Relaxed structures from a DFT study of CH4 adsorbed on Rh(211)

They can include metastable forms and reference structures, such as a clean host or a free molecule. Learned potentials proposed many of the starting structures, and made any amorphous part.

A slab (CH4Rh72), relaxed in rev-vdW-DF2 with the first 36 atoms held:
77
Lattice="10.4379 0 0 -2.0876 10.227 0 0 0 25" pbc="T T F"
Rh 9.394 0.852 6
Rh 7.307 2.557 6
Rh 5.219 4.261 6
Rh 3.131 5.966 6
Rh 1.044 7.67 6
Rh -1.044 9.375 6
Rh 3.479 0 6.778
Rh 1.392 1.704 6.778
Rh -0.696 3.409 6.778
Rh 7.654 5.114 6.778
Rh 5.567 6.818 6.778
Rh 3.479 8.523 6.778
Rh 5.915 0.852 7.556
Rh 3.827 2.557 7.556
Rh 1.74 4.261 7.556
Rh -0.348 5.966 7.556
Rh 8.002 7.67 7.556
Rh 5.915 9.375 7.556
Rh 0 0 8.334
Rh 8.35 1.704 8.334
Rh 6.263 3.409 8.334
Rh 4.175 5.114 8.334
Rh 2.088 6.818 8.334
Rh 0 8.523 8.334
Rh 2.436 0.852 9.112
Rh 0.348 2.557 9.112
Rh 8.698 4.261 9.112
Rh 6.611 5.966 9.112
Rh 4.523 7.67 9.112
Rh 2.436 9.375 9.112
Rh 6.959 0 9.89
Rh 4.871 1.704 9.89
Rh 2.783 3.409 9.89
Rh 0.696 5.114 9.89
Rh -1.392 6.818 9.89
Rh 6.959 8.523 9.89
Rh 9.383 0.836 10.657
Rh 7.293 2.542 10.657
Rh 5.207 4.248 10.656
Rh 3.12 5.953 10.657
Rh 1.033 7.657 10.657
Rh -1.054 9.361 10.656
Rh 1.373 1.681 11.394
Rh 9.723 3.386 11.393
Rh 7.635 5.09 11.394
Rh 5.546 6.796 11.395
Rh 3.459 8.498 11.396
Rh 1.374 10.202 11.395
Rh 5.92 0.842 12.19
Rh 3.828 2.553 12.176
Rh 1.737 4.26 12.175
Rh -0.348 5.963 12.175
Rh 7.998 7.67 12.176
Rh 5.903 9.378 12.19
Rh 10.435 0 13.041
Rh 8.355 1.71 13.029
Rh 6.263 3.406 13.041
Rh 4.174 5.112 13.04
Rh 2.086 6.816 13.044
Rh -0.001 8.521 13.04
Rh 2.421 0.841 13.691
Rh 0.34 2.55 13.692
Rh 8.693 4.252 13.692
Rh 6.602 5.949 13.691
Rh 4.516 7.657 13.693
Rh 2.424 9.365 13.693
Rh 4.815 1.668 14.406
Rh 2.746 3.365 14.41
Rh 0.66 5.069 14.415
Rh 9.011 6.772 14.41
Rh 6.934 8.461 14.406
Rh 4.852 10.203 14.45
H 7.846 1.09 16.303
H 4.583 9.879 16.512
C 7.305 0.432 17.007
H 6.635 1.047 17.618
H 5.951 10.127 17.624

A slab (CH4Rh72), relaxed in rev-vdW-DF2 with the first 36 atoms held:
77
Lattice="10.4379 0 0 -2.0876 10.227 0 0 0 25" pbc="T T F"
Rh 9.394 0.852 6
Rh 7.307 2.557 6
Rh 5.219 4.261 6
Rh 3.131 5.966 6
Rh 1.044 7.67 6
Rh -1.044 9.375 6
Rh 3.479 0 6.778
Rh 1.392 1.704 6.778
Rh -0.696 3.409 6.778
Rh 7.654 5.114 6.778
Rh 5.567 6.818 6.778
Rh 3.479 8.523 6.778
Rh 5.915 0.852 7.556
Rh 3.827 2.557 7.556
Rh 1.74 4.261 7.556
Rh -0.348 5.966 7.556
Rh 8.002 7.67 7.556
Rh 5.915 9.375 7.556
Rh 0 0 8.334
Rh 8.35 1.704 8.334
Rh 6.263 3.409 8.334
Rh 4.175 5.114 8.334
Rh 2.088 6.818 8.334
Rh 0 8.523 8.334
Rh 2.436 0.852 9.112
Rh 0.348 2.557 9.112
Rh 8.698 4.261 9.112
Rh 6.611 5.966 9.112
Rh 4.523 7.67 9.112
Rh 2.436 9.375 9.112
Rh 6.959 0 9.89
Rh 4.871 1.704 9.89
Rh 2.783 3.409 9.89
Rh 0.696 5.114 9.89
Rh -1.392 6.818 9.89
Rh 6.959 8.523 9.89
Rh 9.38 0.838 10.657
Rh 7.295 2.543 10.656
Rh 5.208 4.248 10.657
Rh 3.121 5.952 10.657
Rh 1.033 7.656 10.656
Rh -1.055 9.358 10.657
Rh 1.372 1.681 11.393
Rh 9.723 3.385 11.394
Rh 7.634 5.091 11.395
Rh 5.547 6.793 11.396
Rh 3.462 8.498 11.395
Rh 1.373 10.203 11.394
Rh 5.916 0.848 12.175
Rh 3.825 2.556 12.175
Rh 1.739 4.259 12.175
Rh -0.352 5.966 12.176
Rh 7.991 7.673 12.19
Rh 5.92 9.364 12.19
Rh 0.004 0.005 13.03
Rh 8.351 1.702 13.041
Rh 6.261 3.407 13.04
Rh 4.173 5.111 13.045
Rh 2.086 6.816 13.04
Rh -0.003 8.523 13.041
Rh 2.427 0.845 13.692
Rh 0.342 2.547 13.692
Rh 8.69 4.245 13.691
Rh 6.604 5.952 13.693
Rh 4.511 7.661 13.693
Rh 2.421 9.363 13.691
Rh 4.833 1.661 14.41
Rh 2.747 3.364 14.415
Rh 0.66 5.068 14.41
Rh 9.022 6.756 14.406
Rh 6.939 8.498 14.45
Rh 4.815 10.191 14.406
H 7.793 9.608 16.321
H 6.665 8.13 16.508
C 7.269 8.925 17.016
H 8.017 8.413 17.632
H 6.576 9.512 17.629

A slab (CH4Rh72), relaxed in rev-vdW-DF2 with the first 36 atoms held:
77
Lattice="10.4379 0 0 -2.0876 10.227 0 0 0 25" pbc="T T F"
Rh 9.394 0.852 6
Rh 7.307 2.557 6
Rh 5.219 4.261 6
Rh 3.131 5.966 6
Rh 1.044 7.67 6
Rh -1.044 9.375 6
Rh 3.479 0 6.778
Rh 1.392 1.704 6.778
Rh -0.696 3.409 6.778
Rh 7.654 5.114 6.778
Rh 5.567 6.818 6.778
Rh 3.479 8.523 6.778
Rh 5.915 0.852 7.556
Rh 3.827 2.557 7.556
Rh 1.74 4.261 7.556
Rh -0.348 5.966 7.556
Rh 8.002 7.67 7.556
Rh 5.915 9.375 7.556
Rh 0 0 8.334
Rh 8.35 1.704 8.334
Rh 6.263 3.409 8.334
Rh 4.175 5.114 8.334
Rh 2.088 6.818 8.334
Rh 0 8.523 8.334
Rh 2.436 0.852 9.112
Rh 0.348 2.557 9.112
Rh 8.698 4.261 9.112
Rh 6.611 5.966 9.112
Rh 4.523 7.67 9.112
Rh 2.436 9.375 9.112
Rh 6.959 0 9.89
Rh 4.871 1.704 9.89
Rh 2.783 3.409 9.89
Rh 0.696 5.114 9.89
Rh -1.392 6.818 9.89
Rh 6.959 8.523 9.89
Rh 9.383 0.838 10.656
Rh 7.295 2.54 10.657
Rh 5.205 4.247 10.657
Rh 3.12 5.952 10.656
Rh 1.032 7.657 10.657
Rh -1.054 9.361 10.657
Rh 1.374 1.68 11.395
Rh 9.723 3.385 11.394
Rh 7.635 5.09 11.393
Rh 5.547 6.795 11.394
Rh 3.459 8.501 11.395
Rh 1.372 10.203 11.396
Rh 5.903 0.855 12.19
Rh 3.832 2.546 12.19
Rh 1.741 4.257 12.175
Rh -0.35 5.965 12.175
Rh 8.002 7.668 12.175
Rh 5.911 9.375 12.175
Rh 8.348 1.705 13.041
Rh 6.267 3.414 13.03
Rh 4.176 5.111 13.041
Rh 2.086 6.816 13.041
Rh -0.002 8.521 13.045
Rh 8.349 10.225 13.041
Rh 2.424 0.843 13.693
Rh 0.334 2.545 13.691
Rh 8.69 4.254 13.692
Rh 6.605 5.956 13.692
Rh 4.515 7.654 13.691
Rh 2.429 9.361 13.693
Rh 4.851 1.68 14.45
Rh 2.728 3.373 14.406
Rh 0.658 5.07 14.41
Rh 9.01 6.774 14.415
Rh 6.923 8.477 14.41
Rh 4.847 10.165 14.406
H 5.747 2.781 16.312
H 4.572 1.341 16.508
C 5.206 2.117 17.011
H 5.939 1.581 17.625
H 4.535 2.727 17.626

A slab (CH4Rh72), relaxed in rev-vdW-DF2 with the first 36 atoms held:
77
Lattice="10.4379 0 0 -2.0876 10.227 0 0 0 25" pbc="T T F"
Rh 9.394 0.852 6
Rh 7.307 2.557 6
Rh 5.219 4.261 6
Rh 3.131 5.966 6
Rh 1.044 7.67 6
Rh -1.044 9.375 6
Rh 3.479 0 6.778
Rh 1.392 1.704 6.778
Rh -0.696 3.409 6.778
Rh 7.654 5.114 6.778
Rh 5.567 6.818 6.778
Rh 3.479 8.523 6.778
Rh 5.915 0.852 7.556
Rh 3.827 2.557 7.556
Rh 1.74 4.261 7.556
Rh -0.348 5.966 7.556
Rh 8.002 7.67 7.556
Rh 5.915 9.375 7.556
Rh 0 0 8.334
Rh 8.35 1.704 8.334
Rh 6.263 3.409 8.334
Rh 4.175 5.114 8.334
Rh 2.088 6.818 8.334
Rh 0 8.523 8.334
Rh 2.436 0.852 9.112
Rh 0.348 2.557 9.112
Rh 8.698 4.261 9.112
Rh 6.611 5.966 9.112
Rh 4.523 7.67 9.112
Rh 2.436 9.375 9.112
Rh 6.959 0 9.89
Rh 4.871 1.704 9.89
Rh 2.783 3.409 9.89
Rh 0.696 5.114 9.89
Rh -1.392 6.818 9.89
Rh 6.959 8.523 9.89
Rh 9.383 0.839 10.657
Rh 7.296 2.543 10.657
Rh 5.208 4.247 10.656
Rh 3.12 5.949 10.657
Rh 1.03 7.656 10.657
Rh -1.055 9.361 10.656
Rh 1.371 1.682 11.395
Rh 9.722 3.385 11.396
Rh 7.637 5.089 11.395
Rh 5.548 6.794 11.394
Rh 3.46 8.499 11.393
Rh 1.372 10.204 11.394
Rh 5.914 0.85 12.175
Rh 3.823 2.557 12.175
Rh 1.728 4.264 12.19
Rh -0.343 5.955 12.19
Rh 8.003 7.666 12.175
Rh 5.912 9.374 12.175
Rh 8.349 1.702 13.045
Rh 6.261 3.407 13.041
Rh 4.173 5.114 13.041
Rh 2.092 6.823 13.03
Rh 0.001 8.52 13.041
Rh 8.349 10.225 13.041
Rh 2.427 0.836 13.691
Rh 0.341 2.543 13.693
Rh 8.686 4.252 13.693
Rh 6.596 5.954 13.691
Rh 4.515 7.663 13.692
Rh 2.43 9.365 13.692
Rh 4.836 1.659 14.41
Rh 2.759 3.347 14.406
Rh 0.675 5.088 14.45
Rh 8.99 6.782 14.406
Rh 6.921 8.479 14.41
Rh 4.835 10.182 14.415
H 1.549 6.173 16.328
H 0.38 4.726 16.508
C 1.005 5.502 17.02
H 1.737 4.968 17.637
H 0.326 6.107 17.632

A slab (CH4Rh72), relaxed in rev-vdW-DF2 with the first 36 atoms held:
77
Lattice="10.4379 0 0 -2.0876 10.227 0 0 0 25" pbc="T T F"
Rh 9.394 0.852 6
Rh 7.307 2.557 6
Rh 5.219 4.261 6
Rh 3.131 5.966 6
Rh 1.044 7.67 6
Rh -1.044 9.375 6
Rh 3.479 0 6.778
Rh 1.392 1.704 6.778
Rh -0.696 3.409 6.778
Rh 7.654 5.114 6.778
Rh 5.567 6.818 6.778
Rh 3.479 8.523 6.778
Rh 5.915 0.852 7.556
Rh 3.827 2.557 7.556
Rh 1.74 4.261 7.556
Rh -0.348 5.966 7.556
Rh 8.002 7.67 7.556
Rh 5.915 9.375 7.556
Rh 0 0 8.334
Rh 8.35 1.704 8.334
Rh 6.263 3.409 8.334
Rh 4.175 5.114 8.334
Rh 2.088 6.818 8.334
Rh 0 8.523 8.334
Rh 2.436 0.852 9.112
Rh 0.348 2.557 9.112
Rh 8.698 4.261 9.112
Rh 6.611 5.966 9.112
Rh 4.523 7.67 9.112
Rh 2.436 9.375 9.112
Rh 6.959 0 9.89
Rh 4.871 1.704 9.89
Rh 2.783 3.409 9.89
Rh 0.696 5.114 9.89
Rh -1.392 6.818 9.89
Rh 6.959 8.523 9.89
Rh 9.383 0.839 10.656
Rh 7.295 2.544 10.657
Rh 5.208 4.248 10.657
Rh 3.121 5.952 10.656
Rh 1.032 7.654 10.657
Rh -1.058 9.36 10.657
Rh 1.372 1.681 11.394
Rh 9.721 3.387 11.395
Rh 7.634 5.089 11.396
Rh 5.549 6.793 11.395
Rh 3.46 8.499 11.394
Rh 1.373 10.204 11.393
Rh 5.912 0.851 12.175
Rh 3.827 2.554 12.175
Rh 1.735 4.261 12.175
Rh -0.36 5.969 12.19
Rh 8.008 7.659 12.19
Rh 5.916 9.371 12.175
Rh 8.349 1.703 13.041
Rh 6.261 3.407 13.045
Rh 4.174 5.112 13.041
Rh 2.085 6.818 13.041
Rh 0.004 8.527 13.03
Rh -2.087 10.224 13.041
Rh 2.43 0.843 13.692
Rh 0.34 2.54 13.691
Rh 8.691 4.248 13.693
Rh 6.599 5.956 13.693
Rh 4.509 7.659 13.691
Rh 2.427 9.367 13.692
Rh 4.835 1.66 14.415
Rh 2.748 3.363 14.41
Rh 0.672 5.052 14.406
Rh 9.025 6.793 14.45
Rh 6.903 8.486 14.406
Rh 4.833 10.183 14.41
H -0.528 7.877 16.323
H 8.739 6.432 16.51
C -1.067 7.206 17.018
H -0.331 6.669 17.626
H 8.699 7.811 17.637
